Relaxed structures from a DFT study of Cl on an outer site of N in free-standing monolayer MoSi2N4

They can include metastable forms and reference structures, such as a clean host or a free molecule. Learned potentials proposed many of the starting structures, and made any amorphous part.

A slab (ClMo36N143Si72, charge -1, net moment 1 μB), relaxed in HSE06:
252
Lattice="17.2989 0 0 -8.6494 14.9813 0 0 0 23" pbc="T T F"
N 1.442 0.832 7.105
N 4.326 0.832 7.1
N 7.209 0.832 7.095
N 10.091 0.832 7.095
N 12.973 0.832 7.095
N 15.856 0.832 7.1
N -0.001 3.33 7.097
N 2.884 3.33 7.097
N 5.768 3.331 7.096
N 8.65 3.332 7.096
N 11.532 3.332 7.096
N 14.414 3.331 7.096
N -1.443 5.829 7.1
N 1.442 5.828 7.099
N 4.326 5.829 7.1
N 7.209 5.831 7.101
N 10.091 5.831 7.101
N 12.973 5.831 7.101
N -2.886 8.327 7.106
N -0.001 8.325 7.103
N 2.884 8.325 7.103
N 5.769 8.327 7.106
N 8.651 8.329 7.108
N 11.531 8.329 7.108
N -4.329 10.826 7.115
N -1.444 10.821 7.105
N 1.442 10.82 7.103
N 4.327 10.821 7.105
N 7.212 10.826 7.115
N 10.091 10.827 7.118
N -5.768 13.321 7.117
N -2.885 13.318 7.106
N 0 13.316 7.1
N 2.883 13.316 7.1
N 5.768 13.318 7.106
N 8.652 13.321 7.117
Si -0.001 1.665 7.605
Si 2.884 1.665 7.605
Si 5.767 1.665 7.601
Si 8.65 1.665 7.599
Si 11.532 1.665 7.599
Si 14.415 1.665 7.601
Si -1.442 4.163 7.602
Si 1.442 4.162 7.601
Si 4.325 4.163 7.602
Si 7.208 4.164 7.602
Si 10.091 4.165 7.601
Si 12.973 4.164 7.602
Si -2.884 6.662 7.607
Si 0 6.659 7.606
Si 2.884 6.659 7.606
Si 5.767 6.662 7.607
Si 8.65 6.664 7.607
Si 11.532 6.664 7.607
Si -4.327 9.161 7.614
Si -1.443 9.157 7.609
Si 1.442 9.156 7.607
Si 4.326 9.157 7.609
Si 7.21 9.161 7.614
Si 10.091 9.163 7.616
Si -5.769 11.659 7.628
Si -2.885 11.655 7.614
Si -0.001 11.652 7.607
Si 2.884 11.652 7.607
Si 5.768 11.655 7.614
Si 8.652 11.659 7.628
Si -1.442 14.149 7.605
Si 1.442 14.149 7.602
Si 4.325 14.149 7.605
Si -7.208 14.153 7.627
Si -4.325 14.151 7.616
Si 7.208 14.151 7.617
N -0.002 1.664 9.333
N 2.885 1.664 9.332
N 5.772 1.665 9.33
N 8.652 1.666 9.329
N 11.53 1.666 9.329
N 14.41 1.665 9.33
N -1.443 4.163 9.332
N 1.441 4.161 9.331
N 4.326 4.163 9.332
N 7.209 4.167 9.332
N 10.091 4.168 9.332
N 12.973 4.167 9.332
N -2.884 6.661 9.338
N 0 6.656 9.337
N 2.883 6.656 9.337
N 5.767 6.661 9.338
N 8.65 6.666 9.338
N 11.532 6.666 9.338
N -4.327 9.161 9.345
N -1.442 9.155 9.34
N 1.442 9.153 9.338
N 4.325 9.155 9.34
N 7.21 9.161 9.345
N 10.091 9.166 9.347
N 0 11.65 9.338
N 2.883 11.65 9.338
N -2.884 11.653 9.344
N 5.767 11.653 9.344
N -4.325 14.149 9.345
N -1.44 14.147 9.335
N 1.442 14.147 9.333
N 4.323 14.147 9.335
N 7.208 14.149 9.345
N -5.773 11.667 9.359
N 8.656 11.667 9.359
N -7.208 14.156 9.359
Mo 0.004 0.005 10.583
Mo 2.879 0.005 10.583
Mo 5.77 0.002 10.567
Mo 8.651 0.001 10.564
Mo 11.531 0.001 10.564
Mo 14.412 0.002 10.567
Mo 1.442 2.497 10.56
Mo 4.33 2.497 10.558
Mo 7.212 2.5 10.56
Mo 10.091 2.501 10.56
Mo 12.97 2.5 10.56
Mo 15.852 2.497 10.558
Mo -2.883 4.994 10.567
Mo 0 4.989 10.567
Mo 2.883 4.989 10.567
Mo 5.766 4.994 10.567
Mo 8.65 4.999 10.565
Mo 11.532 4.999 10.565
Mo -4.324 7.495 10.572
Mo -1.441 7.488 10.57
Mo 1.442 7.486 10.569
Mo 4.324 7.488 10.57
Mo 7.207 7.495 10.572
Mo 10.091 7.498 10.573
Mo -5.768 9.998 10.58
Mo -2.882 9.989 10.574
Mo 0.001 9.985 10.57
Mo 2.882 9.985 10.57
Mo 5.765 9.989 10.574
Mo 8.651 9.998 10.58
Mo -7.208 12.512 10.611
Mo -4.324 12.489 10.58
Mo -1.44 12.484 10.571
Mo 1.442 12.483 10.568
Mo 4.323 12.484 10.571
Mo 7.207 12.489 10.58
N -0.01 1.671 11.781
N 2.893 1.671 11.78
N 5.779 1.671 11.79
N 8.654 1.669 11.79
N 11.528 1.669 11.79
N 14.403 1.671 11.79
N -1.442 4.154 11.797
N 1.441 4.151 11.795
N 4.325 4.154 11.797
N 7.211 4.164 11.794
N 10.091 4.166 11.793
N 12.971 4.164 11.794
N -2.881 6.656 11.801
N 0.001 6.651 11.799
N 2.882 6.651 11.799
N 5.765 6.656 11.801
N 8.649 6.662 11.801
N 11.533 6.662 11.801
N 1.441 9.149 11.801
N -4.323 9.157 11.805
N -1.439 9.151 11.802
N 4.322 9.151 11.802
N 7.206 9.157 11.805
N 10.091 9.162 11.809
N 0.002 11.649 11.801
N 2.881 11.649 11.801
N -5.763 11.659 11.814
N -2.878 11.651 11.805
N 5.761 11.651 11.805
N 8.646 11.659 11.814
N 1.442 14.15 11.796
N -4.314 14.155 11.804
N -1.436 14.151 11.797
N 4.319 14.151 11.797
N 7.197 14.155 11.804
N -7.208 14.216 11.878
Si -0.009 1.554 13.515
Si 2.892 1.554 13.515
Si 5.794 1.662 13.526
Si 8.658 1.665 13.524
Si 11.524 1.665 13.524
Si 14.388 1.662 13.526
Si -1.431 4.122 13.534
Si 1.442 4.1 13.534
Si 4.314 4.122 13.534
Si 7.21 4.163 13.528
Si 10.091 4.166 13.527
Si 12.972 4.163 13.528
Si -2.878 6.647 13.535
Si 0.005 6.63 13.534
Si 2.878 6.63 13.534
Si 5.761 6.647 13.535
Si 8.649 6.666 13.535
Si 11.533 6.666 13.535
Si -1.439 9.143 13.536
Si 1.442 9.138 13.535
Si 4.322 9.143 13.536
Si -4.326 9.164 13.541
Si 7.208 9.164 13.541
Si 10.091 9.174 13.544
Si -2.883 11.649 13.541
Si 0.001 11.643 13.535
Si 2.882 11.643 13.535
Si 5.766 11.649 13.541
Si -4.325 14.145 13.548
Si -1.437 14.144 13.532
Si 1.441 14.143 13.53
Si 4.32 14.144 13.532
Si 7.208 14.145 13.548
Si -5.776 11.695 13.553
Si 8.659 11.695 13.553
Si -7.208 14.401 13.767
N 4.394 0.825 14.034
N 7.232 0.829 14.026
N 10.091 0.829 14.027
N 12.95 0.829 14.026
N 15.788 0.825 14.034
N 0.004 3.262 14.023
N 2.879 3.262 14.023
N 5.778 3.326 14.028
N 8.653 3.33 14.025
N 11.529 3.33 14.025
N 14.404 3.326 14.028
N -1.438 5.799 14.03
N 1.441 5.784 14.028
N 4.321 5.799 14.03
N 7.21 5.826 14.032
N 10.091 5.83 14.031
N 12.972 5.826 14.032
N -2.882 8.315 14.035
N 0.002 8.301 14.033
N 2.881 8.301 14.033
N 5.765 8.315 14.035
N 8.65 8.328 14.038
N 11.531 8.328 14.038
N -4.328 10.826 14.037
N -1.438 10.808 14.036
N 1.442 10.805 14.034
N 4.321 10.808 14.036
N 7.211 10.826 14.037
N 10.091 10.833 14.042
N -5.756 13.338 14.04
N -2.868 13.309 14.033
N 0.005 13.308 14.031
N 2.878 13.308 14.031
N 5.751 13.309 14.033
N 8.638 13.338 14.039
Cl 1.44 0.168 15.905

A slab (ClMo36N143Si72, charge -2), relaxed in r2SCAN+rVV10:
252
Lattice="17.3378 0 0 -8.6689 15.015 0 0 0 23" pbc="T T F"
N 1.445 0.837 7.024
N 4.335 0.836 7.02
N 7.225 0.835 7.011
N 10.113 0.834 7.008
N 13.002 0.835 7.011
N 15.892 0.836 7.02
N -0.001 3.341 7.015
N 2.89 3.341 7.015
N 5.78 3.341 7.013
N 8.669 3.342 7.009
N 11.558 3.342 7.009
N 14.446 3.341 7.013
N -1.447 5.845 7.018
N 1.445 5.843 7.02
N 4.336 5.845 7.019
N 7.226 5.848 7.017
N 10.113 5.849 7.016
N 13.001 5.848 7.017
N -0.002 8.345 7.024
N 2.891 8.345 7.024
N -2.894 8.35 7.026
N 5.783 8.35 7.026
N 8.671 8.354 7.028
N 11.556 8.354 7.028
N -1.448 10.848 7.027
N 1.444 10.845 7.023
N 4.337 10.848 7.027
N -4.34 10.855 7.039
N 7.229 10.855 7.039
N 10.113 10.857 7.042
N -2.891 13.35 7.026
N -0.001 13.346 7.018
N 2.89 13.346 7.018
N 5.78 13.35 7.026
N -5.781 13.354 7.039
N 8.67 13.354 7.039
Si -0.001 1.671 7.533
Si 2.89 1.671 7.533
Si 5.78 1.67 7.525
Si 8.669 1.671 7.518
Si 11.558 1.671 7.517
Si 14.447 1.67 7.525
Si -1.445 4.174 7.527
Si 1.445 4.172 7.53
Si 4.334 4.174 7.527
Si 7.224 4.177 7.522
Si 10.113 4.178 7.519
Si 13.003 4.177 7.522
Si -2.891 6.68 7.531
Si -0.001 6.675 7.532
Si 2.89 6.675 7.532
Si 5.78 6.68 7.531
Si 8.669 6.684 7.53
Si 11.558 6.684 7.53
Si -4.337 9.187 7.542
Si -1.447 9.18 7.536
Si 1.445 9.177 7.534
Si 4.336 9.18 7.536
Si 7.226 9.187 7.542
Si 10.113 9.19 7.544
Si -2.892 11.685 7.543
Si -0.001 11.68 7.533
Si 2.89 11.68 7.533
Si 5.781 11.685 7.543
Si -4.335 14.186 7.546
Si -1.446 14.183 7.53
Si 1.444 14.182 7.525
Si 4.335 14.183 7.53
Si 7.224 14.186 7.546
Si -5.782 11.692 7.561
Si 8.671 11.692 7.561
Si -7.224 14.189 7.556
N 5.787 1.669 9.25
N 8.672 1.671 9.244
N 11.554 1.671 9.244
N 14.439 1.669 9.249
N 7.226 4.181 9.249
N 10.113 4.183 9.246
N 13.001 4.181 9.248
N -0.003 1.672 9.255
N 2.892 1.672 9.255
N -1.447 4.175 9.253
N 1.445 4.169 9.256
N 4.336 4.175 9.253
N -2.89 6.68 9.259
N 0 6.671 9.26
N 2.889 6.671 9.26
N 5.779 6.68 9.259
N 8.669 6.688 9.258
N 11.558 6.688 9.257
N -4.337 9.188 9.269
N -1.445 9.176 9.264
N 1.444 9.173 9.262
N 4.334 9.176 9.264
N 7.226 9.188 9.269
N 10.113 9.195 9.272
N -5.787 11.701 9.288
N -2.891 11.682 9.27
N 0 11.676 9.261
N 2.889 11.676 9.261
N 5.78 11.682 9.27
N 8.676 11.701 9.288
N -7.224 14.193 9.282
N -4.331 14.182 9.271
N -1.442 14.18 9.257
N 1.444 14.179 9.253
N 4.331 14.18 9.257
N 7.221 14.182 9.27
Mo 0.002 0.012 10.518
Mo 2.887 0.012 10.519
Mo 5.784 0.004 10.505
Mo 8.671 0.003 10.496
Mo 11.555 0.003 10.496
Mo 14.442 0.004 10.505
Mo 1.444 2.5 10.503
Mo 4.341 2.504 10.493
Mo 7.232 2.51 10.489
Mo 10.113 2.511 10.487
Mo 12.995 2.51 10.488
Mo 15.886 2.504 10.493
Mo -2.89 5.008 10.5
Mo 0.001 4.998 10.505
Mo 2.889 4.998 10.505
Mo 5.779 5.008 10.5
Mo 8.67 5.016 10.495
Mo 11.557 5.016 10.495
Mo -4.334 7.516 10.507
Mo -1.443 7.505 10.507
Mo 1.444 7.501 10.506
Mo 4.332 7.505 10.507
Mo 7.223 7.516 10.507
Mo 10.113 7.522 10.508
Mo -5.781 10.029 10.522
Mo -2.889 10.014 10.513
Mo 0.001 10.007 10.508
Mo 2.888 10.007 10.508
Mo 5.778 10.014 10.513
Mo 8.67 10.029 10.522
Mo -4.334 12.523 10.524
Mo -1.443 12.514 10.508
Mo 1.445 12.512 10.504
Mo 4.332 12.514 10.508
Mo 7.223 12.523 10.524
Mo -7.224 12.553 10.558
N -0.027 1.677 11.731
N 2.916 1.677 11.731
N 5.804 1.679 11.735
N 8.678 1.678 11.732
N 11.549 1.678 11.732
N 14.422 1.679 11.735
N -1.448 4.164 11.746
N 1.444 4.156 11.749
N 4.337 4.164 11.746
N 7.231 4.178 11.737
N 10.113 4.18 11.735
N 12.996 4.178 11.737
N -2.888 6.672 11.749
N 0.002 6.663 11.75
N 5.777 6.672 11.749
N 8.669 6.681 11.747
N 11.558 6.681 11.747
N -1.436 14.184 11.747
N 1.445 14.183 11.743
N 4.325 14.184 11.747
N 2.887 6.663 11.75
N -4.332 9.18 11.756
N -1.441 9.171 11.753
N 1.445 9.168 11.751
N 4.33 9.171 11.753
N 7.221 9.18 11.756
N 10.113 9.187 11.76
N -5.776 11.694 11.775
N -2.882 11.678 11.758
N 0.003 11.675 11.751
N 2.886 11.675 11.751
N 5.771 11.678 11.757
N 8.665 11.694 11.775
N -4.322 14.193 11.762
N 7.211 14.193 11.762
N -7.224 14.267 11.818
Si -0.045 1.481 13.489
Si 2.934 1.48 13.49
Si 5.836 1.667 13.472
Si 8.686 1.671 13.464
Si 11.541 1.671 13.464
Si 14.391 1.667 13.472
Si -1.429 4.113 13.485
Si 1.444 4.067 13.492
Si 4.318 4.113 13.485
Si 7.229 4.176 13.47
Si 10.113 4.182 13.467
Si 12.998 4.176 13.47
Si 0.007 6.629 13.485
Si 2.882 6.629 13.486
Si -2.882 6.658 13.483
Si 5.771 6.658 13.483
Si 8.669 6.687 13.48
Si 11.558 6.687 13.48
Si -4.335 9.19 13.492
Si -1.441 9.158 13.487
Si 1.444 9.15 13.485
Si 4.33 9.158 13.487
Si 7.224 9.19 13.492
Si 10.113 9.208 13.496
Si -2.891 11.676 13.496
Si 0.001 11.665 13.485
Si 2.888 11.665 13.485
Si 5.78 11.676 13.496
Si -5.795 11.75 13.524
Si 8.684 11.751 13.524
Si -4.345 14.179 13.52
Si -1.439 14.174 13.483
Si 1.445 14.173 13.477
Si 4.328 14.174 13.483
Si 7.234 14.179 13.52
Si -7.224 14.618 13.747
N 4.476 0.823 14
N 7.274 0.83 13.972
N 10.113 0.83 13.973
N 12.952 0.83 13.972
N 15.751 0.823 14
N -0.006 3.241 13.972
N 2.894 3.241 13.972
N 5.803 3.336 13.973
N 8.677 3.342 13.968
N 11.55 3.342 13.968
N 14.424 3.336 13.972
N -1.443 5.803 13.98
N 1.444 5.776 13.979
N 4.332 5.803 13.98
N 7.229 5.842 13.979
N 10.113 5.848 13.977
N 12.998 5.842 13.979
N -2.889 8.33 13.986
N 0.003 8.309 13.984
N 2.886 8.309 13.985
N 5.778 8.33 13.986
N 8.67 8.35 13.988
N 11.556 8.35 13.988
N -4.336 10.849 13.991
N -1.439 10.826 13.988
N 1.445 10.823 13.986
N 4.328 10.826 13.988
N 7.225 10.85 13.991
N 10.113 10.862 13.999
N -2.865 13.334 13.985
N 0.008 13.334 13.982
N 2.881 13.334 13.982
N 5.754 13.335 13.985
N -5.769 13.378 14.017
N 8.658 13.378 14.017
Cl 1.444 0.176 15.992

A slab (ClMo36N143Si72, charge +1, net moment 1 μB), relaxed in HSE06:
252
Lattice="17.2989 0 0 -8.6494 14.9813 0 0 0 23" pbc="T T F"
N 1.442 0.833 7.732
N 4.325 0.833 7.724
N 7.206 0.833 7.724
N 10.091 0.833 7.72
N 12.976 0.833 7.724
N 15.857 0.833 7.724
N 0 3.329 7.725
N 2.883 3.329 7.725
N 5.766 3.329 7.722
N 8.649 3.329 7.718
N 11.533 3.329 7.718
N 14.416 3.329 7.722
N -1.442 5.825 7.724
N 1.442 5.826 7.721
N 4.325 5.825 7.724
N 7.207 5.826 7.718
N 10.091 5.826 7.716
N 12.974 5.826 7.718
N -2.883 8.323 7.72
N 0 8.323 7.721
N 2.883 8.323 7.721
N 5.766 8.323 7.72
N 8.65 8.323 7.718
N 11.532 8.323 7.718
N -4.326 10.821 7.724
N -1.442 10.82 7.721
N 1.442 10.82 7.72
N 4.325 10.82 7.721
N 7.209 10.821 7.724
N 10.091 10.821 7.723
N -5.767 13.317 7.725
N -2.883 13.317 7.721
N 0 13.317 7.721
N 2.883 13.317 7.721
N 5.766 13.317 7.721
N 8.65 13.317 7.725
Si -0.002 1.666 8.212
Si 2.885 1.666 8.212
Si 5.767 1.666 8.212
Si 8.65 1.666 8.21
Si 11.532 1.666 8.21
Si 14.414 1.666 8.213
Si -1.443 4.162 8.212
Si 1.441 4.164 8.208
Si 4.326 4.162 8.212
Si 7.209 4.162 8.209
Si 10.091 4.162 8.208
Si 12.973 4.162 8.209
Si -2.884 6.659 8.211
Si 0 6.66 8.211
Si 2.883 6.66 8.211
Si 5.767 6.659 8.21
Si 8.65 6.658 8.208
Si 11.532 6.658 8.208
Si -4.325 9.154 8.21
Si -1.442 9.155 8.211
Si 1.442 9.156 8.211
Si 4.325 9.155 8.211
Si 7.208 9.154 8.21
Si 10.091 9.154 8.209
Si -5.767 11.65 8.213
Si -2.882 11.651 8.211
Si 0 11.652 8.211
Si 2.883 11.652 8.211
Si 5.765 11.651 8.211
Si 8.65 11.65 8.213
Si -7.208 14.147 8.212
Si -4.323 14.148 8.208
Si -1.44 14.149 8.212
Si 1.442 14.149 8.211
Si 4.323 14.149 8.212
Si 7.206 14.148 8.208
N 8.649 1.665 9.948
N 11.533 1.665 9.948
N 1.441 4.165 9.948
N 7.21 4.161 9.948
N 10.091 4.164 9.945
N 12.972 4.161 9.948
N -2.884 6.66 9.948
N -0.002 6.657 9.949
N 2.885 6.657 9.949
N 5.767 6.66 9.948
N 8.649 6.657 9.945
N 11.533 6.657 9.945
N -4.327 9.153 9.948
N -1.441 9.154 9.948
N 1.441 9.156 9.949
N 4.324 9.154 9.948
N 7.21 9.154 9.948
N 10.091 9.156 9.947
N -2.884 11.653 9.949
N -0.002 11.652 9.948
N 2.885 11.652 9.948
N 5.766 11.654 9.949
N -4.325 14.148 9.948
N -1.44 14.149 9.95
N 4.323 14.149 9.95
N 7.208 14.148 9.948
N 1.441 14.151 9.948
N -0.008 1.667 9.954
N 2.891 1.667 9.954
N 5.764 1.672 9.954
N 14.418 1.672 9.954
N -1.444 4.157 9.954
N 4.327 4.157 9.953
N -5.769 11.651 9.955
N 8.653 11.65 9.955
N -7.208 14.145 9.954
Mo 5.771 0.001 11.178
Mo 8.651 0.001 11.177
Mo 11.53 0.001 11.177
Mo 14.411 0.001 11.178
Mo 1.441 2.504 11.169
Mo 4.332 2.502 11.191
Mo 7.214 2.499 11.178
Mo 10.091 2.499 11.175
Mo 12.968 2.499 11.178
Mo 15.85 2.502 11.191
Mo -0.004 4.998 11.178
Mo 2.887 4.998 11.178
Mo 5.771 4.997 11.178
Mo 8.651 4.995 11.175
Mo 11.531 4.995 11.175
Mo 14.411 4.997 11.178
Mo -1.442 7.492 11.177
Mo 1.441 7.492 11.178
Mo 4.325 7.492 11.177
Mo 7.209 7.49 11.175
Mo 10.091 7.489 11.175
Mo 12.973 7.49 11.175
Mo -2.883 9.986 11.177
Mo 0 9.988 11.177
Mo 2.883 9.988 11.177
Mo 5.766 9.986 11.177
Mo 8.649 9.981 11.178
Mo 11.533 9.981 11.178
Mo -4.321 12.481 11.178
Mo -1.44 12.483 11.178
Mo 1.441 12.484 11.177
Mo 4.323 12.483 11.178
Mo 7.204 12.481 11.178
Mo 10.091 12.477 11.192
Mo -5.76 14.977 11.169
Mo 8.643 14.977 11.169
N 0.044 1.637 12.422
N 2.839 1.637 12.422
N 5.778 1.666 12.413
N 8.651 1.665 12.407
N 11.531 1.665 12.407
N 14.403 1.666 12.413
N -1.446 4.172 12.413
N 1.441 4.161 12.403
N 4.329 4.172 12.413
N 7.214 4.163 12.407
N 10.091 4.165 12.405
N 12.968 4.163 12.407
N -2.886 6.662 12.407
N -0.003 6.658 12.409
N 2.886 6.658 12.409
N 5.769 6.662 12.407
N 8.649 6.657 12.405
N 11.533 6.657 12.405
N -4.326 9.151 12.407
N -1.44 9.155 12.408
N 1.441 9.157 12.407
N 4.323 9.154 12.408
N 7.209 9.151 12.407
N 10.091 9.151 12.407
N -5.757 11.641 12.412
N 8.64 11.641 12.412
N -2.883 11.652 12.409
N -0.001 11.651 12.407
N 2.884 11.651 12.407
N 5.766 11.652 12.409
N -4.329 14.15 12.404
N -1.439 14.149 12.408
N 4.322 14.149 12.408
N 7.212 14.15 12.404
N -7.208 14.207 12.423
N 1.441 14.151 12.408
Si 5.835 1.675 14.139
Si 8.666 1.667 14.139
Si 11.515 1.667 14.139
Si 14.347 1.675 14.139
Si -0.243 1.805 14.052
Si 3.126 1.805 14.052
Si -1.485 4.216 14.139
Si 1.442 4.193 14.119
Si 4.368 4.216 14.139
Si 7.226 4.172 14.137
Si 10.091 4.165 14.138
Si 12.956 4.172 14.138
Si -2.894 6.672 14.138
Si -0.002 6.674 14.14
Si 2.885 6.674 14.14
Si 5.777 6.672 14.138
Si 8.653 6.656 14.138
Si 11.529 6.656 14.138
Si -4.318 9.139 14.139
Si 7.201 9.139 14.138
Si 10.091 9.135 14.138
Si -1.439 9.157 14.14
Si 1.441 9.16 14.139
Si 4.322 9.157 14.14
Si -5.74 11.587 14.138
Si -2.87 11.642 14.14
Si 0.004 11.65 14.14
Si 2.879 11.65 14.14
Si 5.753 11.642 14.14
Si 8.623 11.587 14.138
Si -7.208 13.867 14.051
Si -4.297 14.133 14.12
Si -1.427 14.143 14.139
Si 1.441 14.146 14.14
Si 4.31 14.143 14.139
Si 7.18 14.133 14.12
N 4.377 0.831 14.643
N 7.235 0.826 14.647
N 10.091 0.828 14.641
N 12.947 0.826 14.647
N 15.804 0.831 14.643
N 5.779 3.337 14.64
N 8.654 3.33 14.638
N 11.527 3.33 14.638
N 14.403 3.337 14.64
N -0.025 3.375 14.643
N 2.908 3.375 14.642
N 1.442 5.834 14.638
N 7.21 5.83 14.638
N 10.091 5.826 14.637
N 12.971 5.83 14.638
N -1.45 5.853 14.648
N 4.333 5.853 14.648
N -2.879 8.325 14.64
N 0.002 8.329 14.64
N 2.881 8.329 14.639
N 5.762 8.325 14.64
N 8.647 8.318 14.638
N 11.535 8.318 14.638
N -4.305 10.799 14.648
N -1.436 10.819 14.64
N 1.441 10.82 14.638
N 4.319 10.819 14.64
N 7.188 10.799 14.648
N 10.091 10.805 14.639
N -5.739 13.272 14.643
N -2.876 13.313 14.638
N 0.004 13.312 14.64
N 2.879 13.312 14.64
N 5.759 13.313 14.638
N 8.622 13.272 14.643
Cl 1.441 0.833 15.284
